Relaxed crystal structures

Nb2Mo3O14 (Cm), relaxed in r2SCAN:
{"group": "Cm", "cell": {"a": 35.323, "b": 3.758, "c": 4.029, "beta": 90.25}, "sites": [["Mo", "2a", 0.002, 0, 0.935], ["Mo", "2a", 0.1076, 0, 0.9383], ["Mo", "2a", 0.8968, 0, 0.1024], ["Nb", "2a", 0.2136, 0, 0.0931], ["Nb", "2a", 0.7908, 0, 0.9467], ["O", "2a", 0.0549, 0, 0.0147], ["O", "2a", 0.9494, 0, 0.0179], ["O", "2a", 0.1605, 0, 0.0245], ["O", "2a", 0.8441, 0, 0.0158], ["O", "2a", 0.2755, 0, 1.0161], ["O", "2a", 0.729, 0, 0.0238], ["O", "2a", 0.0019, 0, 0.5127], ["O", "2a", 0.1076, 0, 0.5159], ["O", "2a", 0.897, 0, 0.5248], ["O", "2a", 0.214, 0, 0.5328], ["O", "2a", 0.7905, 0, 0.5072], ["O", "2a", 0.0021, 0.5, 0.0056], ["O", "2a", 0.1077, 0.5, 0.0075], ["O", "2a", 0.8968, 0.5, 1.0339]]}

Nb2Mo3O14 (Cm), relaxed in r2SCAN+U:
{"group": "Cm", "cell": {"a": 35.325, "b": 3.758, "c": 4.027, "beta": 90.25}, "sites": [["Mo", "2a", 0.002, 0, 0.937], ["Mo", "2a", 0.1076, 0, 0.94], ["Mo", "2a", 0.8968, 0, 0.1037], ["Nb", "2a", 0.2137, 0, 0.0944], ["Nb", "2a", 0.7908, 0, 0.9483], ["O", "2a", 0.0549, 0, 0.0161], ["O", "2a", 0.9494, 0, 0.0194], ["O", "2a", 0.1605, 0, 0.026], ["O", "2a", 0.8441, 0, 0.0172], ["O", "2a", 0.2756, 0, 0.0176], ["O", "2a", 0.729, 0, 0.0251], ["O", "2a", 0.0019, 0, 0.5142], ["O", "2a", 0.1076, 0, 0.5172], ["O", "2a", 0.897, 0, 0.5265], ["O", "2a", 0.2141, 0, 0.5343], ["O", "2a", 0.7905, 0, 0.5085], ["O", "2a", 0.0021, 0.5, 0.0072], ["O", "2a", 0.1078, 0.5, 0.009], ["O", "2a", 0.8968, 0.5, 0.0355]]}

Mn5NbO12 (C2/m), relaxed in r2SCAN:
{"group": "C2/m", "cell": {"a": 8.61, "b": 6.334, "c": 6.992, "beta": 113.02}, "sites": [["Mn", "2a", 0, 0, 0], ["Mn", "4i", 0.3348, 0, 0.3261], ["Mn", "4i", 0.3394, 0, 0.8388], ["Nb", "2c", 0, 0, 0.5], ["O", "4g", 0, 0.3052, 0], ["O", "4i", 0.1032, 0, 0.2904], ["O", "4i", 0.2324, 0, 0.0337], ["O", "4i", 0.4362, 0, 0.6289], ["O", "8j", 0.1729, 0.1989, 0.6727]]}

NbMo3O11 (Cm), relaxed in r2SCAN:
{"group": "Cm", "cell": {"a": 28.003, "b": 3.743, "c": 3.967, "beta": 90.31}, "sites": [["Nb", "2a", 0, 0, 0], ["Mo", "2a", 0.135, 0, 0.1282], ["Mo", "2a", 0.2671, 0, 0.9982], ["Mo", "2a", 0.4019, 0, 0.1427], ["O", "2a", 0.0646, 0, 0.0482], ["O", "2a", 0.1343, 0, 0.5586], ["O", "2a", 0.2013, 0, 0.0586], ["O", "2a", 0.27, 0, 0.5669], ["O", "2a", 0.3396, 0, 0.0749], ["O", "2a", 0.4036, 0, 0.5773], ["O", "2a", 0.4766, 0, 0.0607], ["O", "2a", 0.6325, 0, 0.058], ["O", "2a", 0.77, 0, 0.0722], ["O", "2a", 0.9158, 0, 0.0709], ["O", "2a", 0.9944, 0, 0.5478]]}

CuNb2O6 (P21/c), relaxed in r2SCAN:
{"group": "P2_1/n", "cell": {"a": 4.744, "b": 4.761, "c": 9.155, "beta": 91.44}, "sites": [["Cu", "2a", 0, 0, 0], ["Nb", "4e", -0.0046, 0.0611, 0.3329], ["O", "4e", 0.3123, 0.3068, 0.0014], ["O", "4e", 0.3071, 0.3239, 0.3324], ["O", "4e", 0.7096, 0.7317, 0.3187]]}

NbMo3O11 (Cm), relaxed in r2SCAN:
{"group": "Cm", "cell": {"a": 29.011, "b": 3.743, "c": 3.779, "beta": 89.53}, "sites": [["Mo", "2a", 0, 0, 0.985], ["Nb", "2a", 0.1333, 0, -0.0065], ["Mo", "2a", 0.2657, 0, 1.0214], ["Mo", "2a", 0.4028, 0, -0.0072], ["O", "2a", 0.0599, 0, -0.0176], ["O", "2a", 0.1437, 0, 0.5132], ["O", "2a", 0.2056, 0, 0.0104], ["O", "2a", 0.2738, 0, 0.5044], ["O", "2a", 0.3439, 0, -0.003], ["O", "2a", 0.4093, 0, 0.4924], ["O", "2a", 0.4825, 0, -0.0125], ["O", "2a", 0.6215, 0, 0.0305], ["O", "2a", 0.7755, 0, 0.0062], ["O", "2a", 0.922, 0, -0.0086], ["O", "2a", 0.9956, 0, 0.4866]]}

Nb2Mo2O11 (C2/m), relaxed in r2SCAN:
{"group": "C2/m", "cell": {"a": 29.837, "b": 3.755, "c": 3.81, "beta": 90.52}, "sites": [["Nb", "4i", 0.0634, 0, 0.0112], ["Mo", "4i", 0.2019, 0, 0.0383], ["O", "2a", 0, 0, 0], ["O", "4i", 0.0743, 0, 0.4979], ["O", "4i", 0.1456, 0, 0.0088], ["O", "4i", 0.2095, 0, 0.5065], ["O", "4i", 0.2809, 0, 0.998], ["O", "4i", 0.4235, 0, 0.0101]]}

Co5NbO8 (R-3m), relaxed in r2SCAN:
{"group": "R-3m", "cell": {"a": 5.944, "c": 14.647}, "sites": [["Nb", "3a", 0, 0, 0], ["Co", "9d", 0.5, 0, 0.5], ["Co", "6c", 0, 0, 0.367], ["O", "6c", 0, 0, 0.2381], ["O", "18h", 0.1578, 0.8422, 0.08]]}
